Relaxed structures: HfZr2

Biaxial strain was applied to HfZr2 in the (0001) plane. Positive strain is tensile. The atoms and the rest of the lattice relaxed, so that the only stress is the imposed one.

HfZr2 (P6/mmm), relaxed in AM05 (VASP):
{"group": "P6/mmm", "cell": {"a": 4.947, "c": 3.09}, "sites": [["Hf", "1a", 0, 0, 0], ["Zr", "2d", "1/3", "2/3", 0.5]]}

HfZr2 (P6/mmm), relaxed in TM (VASP):
{"group": "P6/mmm", "cell": {"a": 4.988, "c": 3.104}, "sites": [["Hf", "1a", 0, 0, 0], ["Zr", "2d", "1/3", "2/3", 0.5]]}

HfZr2 (P6/mmm), relaxed in HSE03 (our DFT code):
{"group": "P6/mmm", "cell": {"a": 5.013, "c": 3.132}, "sites": [["Hf", "1a", 0, 0, 0], ["Zr", "2d", "1/3", "2/3", 0.5]]}

HfZr2 (P6/mmm), -0.5% biaxial strain in the (0001) plane, relaxed in r2SCAN (our DFT code):
{"group": "P6/mmm", "cell": {"a": 4.984, "c": 3.133}, "sites": [["Hf", "1a", 0, 0, 0], ["Zr", "2d", "1/3", "2/3", 0.5]]}

HfZr2 (P6/mmm), -0.5% biaxial strain in the (0001) plane, relaxed in PBEsol (our DFT code):
{"group": "P6/mmm", "cell": {"a": 4.922, "c": 3.097}, "sites": [["Hf", "1a", 0, 0, 0], ["Zr", "2d", "1/3", "2/3", 0.5]]}

HfZr2 (P6/mmm), -0.5% biaxial strain in the (0001) plane, relaxed in AM05 (VASP):
{"group": "P6/mmm", "cell": {"a": 4.922, "c": 3.097}, "sites": [["Hf", "1a", 0, 0, 0], ["Zr", "2d", "1/3", "2/3", 0.5]]}

HfZr2 (P6/mmm), -0.5% biaxial strain in the (0001) plane, relaxed in r2SCAN+SOC (our DFT code):
{"group": "P6/mmm", "cell": {"a": 4.982, "c": 3.131}, "sites": [["Hf", "1a", 0, 0, 0], ["Zr", "2d", "1/3", "2/3", 0.5]]}

HfZr2 (P6/mmm), -0.5% biaxial strain in the (0001) plane, relaxed in TM (VASP):
{"group": "P6/mmm", "cell": {"a": 4.963, "c": 3.11}, "sites": [["Hf", "1a", 0, 0, 0], ["Zr", "2d", "1/3", "2/3", 0.5]]}

HfZr2 (P6/mmm), -0.5% biaxial strain in the (0001) plane, relaxed in HSE03 (our DFT code):
{"group": "P6/mmm", "cell": {"a": 4.988, "c": 3.138}, "sites": [["Hf", "1a", 0, 0, 0], ["Zr", "2d", "1/3", "2/3", 0.5]]}

HfZr2 (P6/mmm), -0.5% biaxial strain in the (0001) plane, relaxed in HSE06 (our DFT code):
{"group": "P6/mmm", "cell": {"a": 4.988, "c": 3.138}, "sites": [["Hf", "1a", 0, 0, 0], ["Zr", "2d", "1/3", "2/3", 0.5]]}

HfZr2 (P6/mmm), -0.5% biaxial strain in the (0001) plane, relaxed in rev-vdW-DF2 (CP2K):
{"group": "P6/mmm", "cell": {"a": 4.968, "c": 3.121}, "sites": [["Hf", "1a", 0, 0, 0], ["Zr", "2d", "1/3", "2/3", 0.5]]}

HfZr2 (P6/mmm), -1% biaxial strain in the (0001) plane, relaxed in r2SCAN (our DFT code):
{"group": "P6/mmm", "cell": {"a": 4.959, "c": 3.139}, "sites": [["Hf", "1a", 0, 0, 0], ["Zr", "2d", "1/3", "2/3", 0.5]]}

HfZr2 (P6/mmm), -1% biaxial strain in the (0001) plane, relaxed in PBEsol (our DFT code):
{"group": "P6/mmm", "cell": {"a": 4.897, "c": 3.104}, "sites": [["Hf", "1a", 0, 0, 0], ["Zr", "2d", "1/3", "2/3", 0.5]]}

HfZr2 (P6/mmm), -1% biaxial strain in the (0001) plane, relaxed in AM05 (VASP):
{"group": "P6/mmm", "cell": {"a": 4.898, "c": 3.104}, "sites": [["Hf", "1a", 0, 0, 0], ["Zr", "2d", "1/3", "2/3", 0.5]]}

HfZr2 (P6/mmm), -1% biaxial strain in the (0001) plane, relaxed in r2SCAN+SOC (our DFT code):
{"group": "P6/mmm", "cell": {"a": 4.957, "c": 3.137}, "sites": [["Hf", "1a", 0, 0, 0], ["Zr", "2d", "1/3", "2/3", 0.5]]}

HfZr2 (P6/mmm), -1% biaxial strain in the (0001) plane, relaxed in TM (VASP):
{"group": "P6/mmm", "cell": {"a": 4.938, "c": 3.116}, "sites": [["Hf", "1a", 0, 0, 0], ["Zr", "2d", "1/3", "2/3", 0.5]]}

HfZr2 (P6/mmm), -1% biaxial strain in the (0001) plane, relaxed in HSE03 (our DFT code):
{"group": "P6/mmm", "cell": {"a": 4.963, "c": 3.144}, "sites": [["Hf", "1a", 0, 0, 0], ["Zr", "2d", "1/3", "2/3", 0.5]]}

HfZr2 (P6/mmm), -1% biaxial strain in the (0001) plane, relaxed in HSE06 (our DFT code):
{"group": "P6/mmm", "cell": {"a": 4.963, "c": 3.143}, "sites": [["Hf", "1a", 0, 0, 0], ["Zr", "2d", "1/3", "2/3", 0.5]]}

HfZr2 (P6/mmm), -1% biaxial strain in the (0001) plane, relaxed in rev-vdW-DF2 (CP2K):
{"group": "P6/mmm", "cell": {"a": 4.943, "c": 3.128}, "sites": [["Hf", "1a", 0, 0, 0], ["Zr", "2d", "1/3", "2/3", 0.5]]}

HfZr2 (P6/mmm), -1.5% biaxial strain in the (0001) plane, relaxed in r2SCAN (our DFT code):
{"group": "P6/mmm", "cell": {"a": 4.933, "c": 3.146}, "sites": [["Hf", "1a", 0, 0, 0], ["Zr", "2d", "1/3", "2/3", 0.5]]}

HfZr2 (P6/mmm), -1.5% biaxial strain in the (0001) plane, relaxed in PBEsol (our DFT code):
{"group": "P6/mmm", "cell": {"a": 4.872, "c": 3.112}, "sites": [["Hf", "1a", 0, 0, 0], ["Zr", "2d", "1/3", "2/3", 0.5]]}

HfZr2 (P6/mmm), -1.5% biaxial strain in the (0001) plane, relaxed in AM05 (VASP):
{"group": "P6/mmm", "cell": {"a": 4.873, "c": 3.111}, "sites": [["Hf", "1a", 0, 0, 0], ["Zr", "2d", "1/3", "2/3", 0.5]]}

HfZr2 (P6/mmm), -1.5% biaxial strain in the (0001) plane, relaxed in r2SCAN+SOC (our DFT code):
{"group": "P6/mmm", "cell": {"a": 4.932, "c": 3.144}, "sites": [["Hf", "1a", 0, 0, 0], ["Zr", "2d", "1/3", "2/3", 0.5]]}

HfZr2 (P6/mmm), -1.5% biaxial strain in the (0001) plane, relaxed in TM (VASP):
{"group": "P6/mmm", "cell": {"a": 4.913, "c": 3.122}, "sites": [["Hf", "1a", 0, 0, 0], ["Zr", "2d", "1/3", "2/3", 0.5]]}

HfZr2 (P6/mmm), -1.5% biaxial strain in the (0001) plane, relaxed in HSE03 (our DFT code):
{"group": "P6/mmm", "cell": {"a": 4.938, "c": 3.149}, "sites": [["Hf", "1a", 0, 0, 0], ["Zr", "2d", "1/3", "2/3", 0.5]]}

HfZr2 (P6/mmm), -1.5% biaxial strain in the (0001) plane, relaxed in HSE06 (our DFT code):
{"group": "P6/mmm", "cell": {"a": 4.938, "c": 3.149}, "sites": [["Hf", "1a", 0, 0, 0], ["Zr", "2d", "1/3", "2/3", 0.5]]}

HfZr2 (P6/mmm), -1.5% biaxial strain in the (0001) plane, relaxed in rev-vdW-DF2 (CP2K):
{"group": "P6/mmm", "cell": {"a": 4.918, "c": 3.135}, "sites": [["Hf", "1a", 0, 0, 0], ["Zr", "2d", "1/3", "2/3", 0.5]]}

HfZr2 (P6/mmm), -1.5% biaxial strain in the (0001) plane, other dimensions held, relaxed in r2SCAN (our DFT code):
{"group": "P6/mmm", "cell": {"a": 4.933, "c": 3.127}, "sites": [["Hf", "1a", 0, 0, 0], ["Zr", "2d", "1/3", "2/3", 0.5]]}

HfZr2 (P6/mmm), -1.5% biaxial strain in the (0001) plane, other dimensions held, relaxed in PBEsol (our DFT code):
{"group": "P6/mmm", "cell": {"a": 4.872, "c": 3.09}, "sites": [["Hf", "1a", 0, 0, 0], ["Zr", "2d", "1/3", "2/3", 0.5]]}

HfZr2 (P6/mmm), -1.5% biaxial strain in the (0001) plane, other dimensions held, relaxed in AM05 (VASP):
{"group": "P6/mmm", "cell": {"a": 4.873, "c": 3.09}, "sites": [["Hf", "1a", 0, 0, 0], ["Zr", "2d", "1/3", "2/3", 0.5]]}

HfZr2 (P6/mmm), -1.5% biaxial strain in the (0001) plane, other dimensions held, relaxed in r2SCAN+SOC (our DFT code):
{"group": "P6/mmm", "cell": {"a": 4.932, "c": 3.125}, "sites": [["Hf", "1a", 0, 0, 0], ["Zr", "2d", "1/3", "2/3", 0.5]]}

HfZr2 (P6/mmm), -1.5% biaxial strain in the (0001) plane, other dimensions held, relaxed in TM (VASP):
{"group": "P6/mmm", "cell": {"a": 4.913, "c": 3.104}, "sites": [["Hf", "1a", 0, 0, 0], ["Zr", "2d", "1/3", "2/3", 0.5]]}

HfZr2 (P6/mmm), -1.5% biaxial strain in the (0001) plane, other dimensions held, relaxed in HSE03 (our DFT code):
{"group": "P6/mmm", "cell": {"a": 4.938, "c": 3.132}, "sites": [["Hf", "1a", 0, 0, 0], ["Zr", "2d", "1/3", "2/3", 0.5]]}

HfZr2 (P6/mmm), -1.5% biaxial strain in the (0001) plane, other dimensions held, relaxed in HSE06 (our DFT code):
{"group": "P6/mmm", "cell": {"a": 4.938, "c": 3.132}, "sites": [["Hf", "1a", 0, 0, 0], ["Zr", "2d", "1/3", "2/3", 0.5]]}

HfZr2 (P6/mmm), -1.5% biaxial strain in the (0001) plane, other dimensions held, relaxed in rev-vdW-DF2 (CP2K):
{"group": "P6/mmm", "cell": {"a": 4.918, "c": 3.114}, "sites": [["Hf", "1a", 0, 0, 0], ["Zr", "2d", "1/3", "2/3", 0.5]]}
